Relaxed structures: I4/m Ti5Te4(110) on Fm-3m NaI(100)

6 cells of Ti5Te4(110) on 8 of NaI(100), with [1-1-3] along [011]; the film is strained by +2.2% and −1.0% in the plane and −0.3% along its normal. The learned potential PET-MAD placed the film on the substrate, for up to three pairs of terminations. DFT then relaxed up to 6 Å on each side of the interface, with the rest of the substrate held and the rest of the film rigid, and the same atoms of each slab alone.

The interface (48 I, 48 Na, 48 Te and 60 Ti atoms), relaxed in r2SCAN+rVV10:
204
Lattice="-9.0239 0 0 -4.512 -18.0479 0 0 0 44.8" pbc="T T F"
I -9.018 -13.537 6.772
I -4.506 -13.537 6.772
I -9.018 -9.025 6.772
I -4.506 -9.025 6.772
I -9.018 -4.513 6.772
I -4.506 -4.513 6.772
I -9.018 -0.001 6.772
I -4.506 -0.001 6.772
Na -11.272 -15.792 6.945
Na -6.761 -15.792 6.945
Na -11.272 -11.28 6.945
Na -6.761 -11.28 6.945
Na -6.761 -6.768 6.945
Na -2.249 -6.768 6.945
Na -6.761 -2.256 6.945
Na -2.249 -2.256 6.945
Na -13.524 -18.043 9.982
Na -9.012 -18.043 9.982
I -11.277 -15.791 10.047
I -6.765 -15.791 10.047
Na -9.012 -13.531 9.982
Na -4.5 -13.531 9.982
I -11.277 -11.279 10.047
I -6.765 -11.279 10.047
Na -9.012 -9.019 9.982
Na -4.5 -9.019 9.982
I -6.765 -6.767 10.047
I -2.253 -6.767 10.047
Na -9.012 -4.507 9.982
Na -4.5 -4.507 9.982
I -6.765 -2.255 10.047
I -2.253 -2.255 10.047
Na -11.28 -15.792 13.204
Na -6.768 -15.792 13.204
I -9.024 -13.536 13.204
I -4.512 -13.536 13.204
Na -11.28 -11.28 13.204
Na -6.768 -11.28 13.204
I -9.024 -9.024 13.204
I -4.512 -9.024 13.204
Na -6.768 -6.768 13.204
Na -2.256 -6.768 13.204
I -9.024 -4.512 13.204
I -4.512 -4.512 13.204
Na -6.768 -2.256 13.204
Na -2.256 -2.256 13.204
I -4.512 0 13.204
I 0 0 13.204
I -11.28 -15.792 16.395
I -6.768 -15.792 16.395
Na -9.024 -13.536 16.395
Na -4.512 -13.536 16.395
I -11.28 -11.28 16.395
I -6.768 -11.28 16.395
Na -9.024 -9.024 16.395
Na -4.512 -9.024 16.395
I -6.768 -6.768 16.395
I -2.256 -6.768 16.395
Na -9.024 -4.512 16.395
Na -4.512 -4.512 16.395
I -6.768 -2.256 16.395
I -2.256 -2.256 16.395
Na -4.512 0 16.395
Na 0 0 16.395
Na -11.319 -15.792 19.465
Na -6.782 -11.275 19.543
I -9.037 -18.039 19.603
I -4.551 -18.046 19.564
Na -6.798 -15.797 19.617
I -9.041 -13.555 19.554
I -4.561 -13.535 19.589
I -8.99 -8.998 19.623
I -4.491 -9.03 19.58
Na -2.236 -6.768 19.625
I -8.978 -4.532 19.603
I -4.496 -4.508 19.625
Na -2.252 -2.264 19.559
Na -11.269 -11.273 19.659
Na -6.714 -6.771 19.656
Na -6.766 -2.261 19.675
I -11.452 -15.764 22.486
I -6.832 -11.377 22.63
Na -9.121 -13.557 22.698
Na -4.485 -9.111 22.746
I -2.211 -2.112 22.672
Na -13.526 -18.019 22.756
Na -4.58 -13.514 22.845
I -2.168 -6.792 22.776
Na -9.079 -4.528 22.785
Na -4.675 -0.031 22.817
I -11.243 -11.228 22.906
Na -8.903 -8.979 22.897
Na -4.332 -4.438 22.881
I -6.804 -2.354 22.915
I -6.45 -6.77 23.045
I -7.057 -15.807 23.342
Te -10.796 -15.899 26.102
Te -4.14 -12.972 26.093
Te -6.292 -9.878 26.058
Te -8.701 -6.889 26.114
Te -1.807 -3.938 26.085
Te -4.124 -0.866 26.064
Ti -8.077 -16.2 26.416
Ti -5.982 -7.129 26.442
Ti -3.607 -10.283 26.607
Ti -1.44 -1.215 26.64
Ti -10.47 -13.173 26.67
Ti -8.142 -4.203 26.656
Te -5.406 -16.542 26.849
Te -7.737 -13.468 26.805
Te -3.257 -7.499 26.781
Te -5.434 -4.461 26.821
Te -7.741 -1.454 26.849
Te -9.939 -10.472 26.875
Ti -10.358 -17.899 28.017
Ti -12.556 -14.923 28.021
Ti -5.855 -11.855 27.999
Ti -8.045 -8.87 27.999
Ti -10.407 -5.9 28.041
Ti -3.552 -2.844 27.987
Ti -7.408 -17.91 28.495
Ti -9.561 -15.026 28.517
Ti -11.899 -11.953 28.535
Ti -5.14 -8.905 28.5
Ti -7.337 -5.988 28.508
Ti -9.63 -2.957 28.541
Ti -6.699 -15.077 28.859
Ti -8.919 -12.089 28.909
Ti -11.246 -9.025 28.879
Ti -4.421 -6.073 28.883
Ti -6.693 -3.052 28.885
Ti -8.937 -0.034 28.924
Te -4.786 -13.453 30.027
Te -9.291 -7.441 30.043
Te -4.772 -1.417 30.03
Te -11.533 -16.457 30.069
Te -7.025 -10.434 30.051
Te -2.534 -4.42 30.058
Ti -8.839 -16.734 30.659
Ti -11.095 -13.726 30.659
Ti -4.327 -10.718 30.659
Ti -6.583 -7.71 30.659
Ti -8.839 -4.702 30.659
Ti -2.071 -1.694 30.659
Te -6.094 -16.996 30.87
Te -8.35 -13.988 30.87
Te -10.606 -10.98 30.87
Te -3.838 -7.972 30.87
Te -6.094 -4.964 30.87
Te -8.35 -1.956 30.87
Te -9.74 -17.439 33.191
Te -11.996 -14.431 33.191
Te -5.229 -11.423 33.191
Te -7.485 -8.415 33.191
Te -9.741 -5.407 33.191
Te -2.973 -2.399 33.191
Ti -6.998 -17.701 33.405
Ti -9.254 -14.693 33.405
Ti -11.51 -11.685 33.405
Ti -4.742 -8.677 33.405
Ti -6.998 -5.669 33.405
Ti -9.254 -2.662 33.405
Te -13.301 -17.966 34.007
Te -6.533 -14.958 34.007
Te -8.789 -11.95 34.007
Te -11.045 -8.942 34.007
Te -4.277 -5.934 34.007
Te -6.533 -2.926 34.007
Ti -11.38 -16.331 35.165
Ti -4.612 -13.323 35.165
Ti -6.868 -10.315 35.165
Ti -9.124 -7.307 35.165
Ti -2.356 -4.299 35.165
Ti -4.612 -1.291 35.165
Ti -8.453 -16.441 35.543
Ti -10.709 -13.434 35.543
Ti -3.941 -10.425 35.543
Ti -6.197 -7.418 35.543
Ti -8.453 -4.41 35.543
Ti -1.685 -1.401 35.543
Ti -5.532 -16.564 36.063
Ti -7.788 -13.556 36.063
Ti -10.044 -10.548 36.063
Ti -3.276 -7.54 36.063
Ti -5.532 -4.532 36.063
Ti -7.788 -1.524 36.063
Te -10.386 -17.938 37.234
Te -12.642 -14.929 37.234
Te -5.874 -11.921 37.234
Te -8.13 -8.914 37.234
Te -10.386 -5.905 37.234
Te -3.618 -2.898 37.234
Ti -9.912 -15.197 37.487
Ti -3.144 -12.189 37.487
Ti -5.4 -9.181 37.487
Ti -7.656 -6.173 37.487
Ti -0.888 -3.165 37.487
Ti -3.144 -0.157 37.487
Te -7.224 -15.498 38.026
Te -9.48 -12.49 38.026
Te -2.712 -9.482 38.026
Te -4.968 -6.474 38.026
Te -7.224 -3.466 38.026
Te -0.456 -0.458 38.026

The strained slab of I4/m Ti5Te4(110) alone (48 Te and 60 Ti atoms), relaxed in r2SCAN+rVV10:
108
Lattice="-9.0239 0 0 -4.512 -18.0479 0 0 0 25.6" pbc="T T F"
Te -10.868 -15.92 6.817
Te -4.104 -12.913 6.817
Te -6.357 -9.904 6.817
Te -8.615 -6.898 6.817
Te -1.844 -3.887 6.816
Te -4.104 -0.882 6.818
Ti -8.185 -16.235 7.389
Ti -10.445 -13.22 7.389
Ti -3.674 -10.216 7.388
Ti -5.933 -7.206 7.39
Ti -8.185 -4.201 7.387
Ti -1.422 -1.187 7.389
Te -5.471 -16.506 7.59
Te -7.731 -13.5 7.588
Te -9.984 -10.491 7.589
Te -3.218 -7.484 7.588
Te -5.472 -4.476 7.59
Te -7.731 -1.468 7.587
Ti -10.356 -17.903 8.758
Ti -12.608 -14.894 8.758
Ti -5.843 -11.888 8.758
Ti -8.097 -8.879 8.759
Ti -10.355 -5.87 8.758
Ti -3.584 -2.864 8.759
Ti -7.385 -17.985 9.29
Ti -9.64 -14.976 9.29
Ti -11.897 -11.967 9.289
Ti -5.128 -8.962 9.29
Ti -7.385 -5.95 9.29
Ti -9.64 -2.945 9.289
Ti -6.709 -15.082 9.654
Ti -8.963 -12.077 9.654
Ti -11.22 -9.067 9.654
Ti -4.451 -6.06 9.654
Ti -6.709 -3.05 9.653
Ti -8.962 -0.045 9.654
Te -11.563 -16.464 10.803
Te -4.795 -13.456 10.802
Te -7.051 -10.448 10.802
Te -9.307 -7.439 10.801
Te -2.539 -4.432 10.803
Te -4.795 -1.424 10.801
Ti -8.856 -16.738 11.426
Ti -11.112 -13.73 11.426
Ti -4.344 -10.722 11.426
Ti -6.6 -7.714 11.426
Ti -8.856 -4.706 11.426
Ti -2.088 -1.698 11.426
Te -6.11 -17.001 11.638
Te -8.366 -13.993 11.638
Te -10.622 -10.985 11.638
Te -3.854 -7.977 11.638
Te -6.11 -4.969 11.638
Te -8.366 -1.961 11.638
Te -9.757 -17.443 13.958
Te -12.013 -14.435 13.958
Te -5.245 -11.427 13.958
Te -7.501 -8.419 13.958
Te -9.757 -5.411 13.958
Te -2.989 -2.404 13.958
Ti -7.014 -17.706 14.172
Ti -9.27 -14.698 14.172
Ti -11.526 -11.69 14.172
Ti -4.758 -8.682 14.172
Ti -7.014 -5.674 14.172
Ti -9.27 -2.666 14.172
Te -13.317 -17.97 14.775
Te -6.549 -14.962 14.775
Te -8.805 -11.954 14.775
Te -11.061 -8.946 14.775
Te -4.293 -5.938 14.775
Te -6.549 -2.93 14.775
Ti -11.396 -16.336 15.933
Ti -4.628 -13.328 15.933
Ti -6.884 -10.32 15.933
Ti -9.14 -7.312 15.933
Ti -2.372 -4.304 15.933
Ti -4.628 -1.296 15.933
Ti -8.469 -16.446 16.311
Ti -10.725 -13.438 16.311
Ti -3.957 -10.43 16.311
Ti -6.213 -7.422 16.311
Ti -8.469 -4.414 16.311
Ti -1.701 -1.406 16.311
Ti -5.548 -16.569 16.83
Ti -7.804 -13.561 16.83
Ti -10.06 -10.553 16.83
Ti -3.292 -7.545 16.83
Ti -5.548 -4.537 16.83
Ti -7.804 -1.529 16.83
Te -10.402 -17.942 18.002
Te -12.658 -14.934 18.002
Te -5.89 -11.926 18.002
Te -8.146 -8.918 18.002
Te -10.402 -5.91 18.002
Te -3.634 -2.902 18.002
Ti -9.928 -15.201 18.254
Ti -3.16 -12.193 18.254
Ti -5.416 -9.185 18.254
Ti -7.672 -6.177 18.254
Ti -0.904 -3.169 18.254
Ti -3.16 -0.161 18.254
Te -7.24 -15.503 18.794
Te -9.496 -12.495 18.794
Te -2.728 -9.487 18.794
Te -4.984 -6.479 18.794
Te -7.24 -3.471 18.794
Te -0.472 -0.463 18.794
